Relaxed crystal structures

Ca2Mg3Ag (P63/mmc), relaxed in r2SCAN:
{"group": "P6_3/mmc", "cell": {"a": 6.084, "c": 9.72}, "sites": [["Ca", "4f", "1/3", "2/3", 0.0588], ["Ag", "2a", 0, 0, 0], ["Mg", "6h", 0.836, 0.672, 0.25]]}

Ca2MgTl3 (P4/mmm), relaxed in PBEsol:
{"group": "P4/mmm", "cell": {"a": 3.696, "c": 11.523}, "sites": [["Mg", "1a", 0, 0, 0], ["Ca", "2g", 0, 0, 0.3237], ["Tl", "2h", 0.5, 0.5, 0.1476], ["Tl", "1d", 0.5, 0.5, 0.5]]}

Ca2MgCd3 (P63/mmc), relaxed in PBEsol:
{"group": "P6_3/mmc", "cell": {"a": 5.986, "c": 9.54}, "sites": [["Ca", "4f", "1/3", "2/3", 0.062], ["Mg", "2a", 0, 0, 0], ["Cd", "6h", 0.8298, 0.6596, 0.25]]}

Ca2MgIn3 (P3m1), relaxed in PBEsol:
{"group": "P3m1", "cell": {"a": 4.917, "c": 7.566}, "sites": [["Ca", "1a", 0, 0, 0.25], ["Ca", "1a", 0, 0, 0.7424], ["Mg", "1b", "1/3", "2/3", 0.471], ["In", "1b", "1/3", "2/3", 0.0464], ["In", "1c", "2/3", "1/3", 0.524], ["In", "1c", "2/3", "1/3", 0.9448]]}

Ca2MgIn3 (P4/mmm), relaxed in r2SCAN:
{"group": "P4/mmm", "cell": {"a": 3.618, "c": 11.996}, "sites": [["Mg", "1a", 0, 0, 0], ["Ca", "2g", 0, 0, 0.3197], ["In", "2h", 0.5, 0.5, 0.1398], ["In", "1d", 0.5, 0.5, 0.5]]}

Ca2In3Al (P3m1), relaxed in r2SCAN:
{"group": "P3m1", "cell": {"a": 4.827, "c": 7.683}, "sites": [["Ca", "1a", 0, 0, 0.255], ["Ca", "1a", 0, 0, 0.7492], ["Al", "1b", "1/3", "2/3", 0.4516], ["In", "1b", "1/3", "2/3", 0.0585], ["In", "1c", "2/3", "1/3", 0.5394], ["In", "1c", "2/3", "1/3", 0.9516]]}
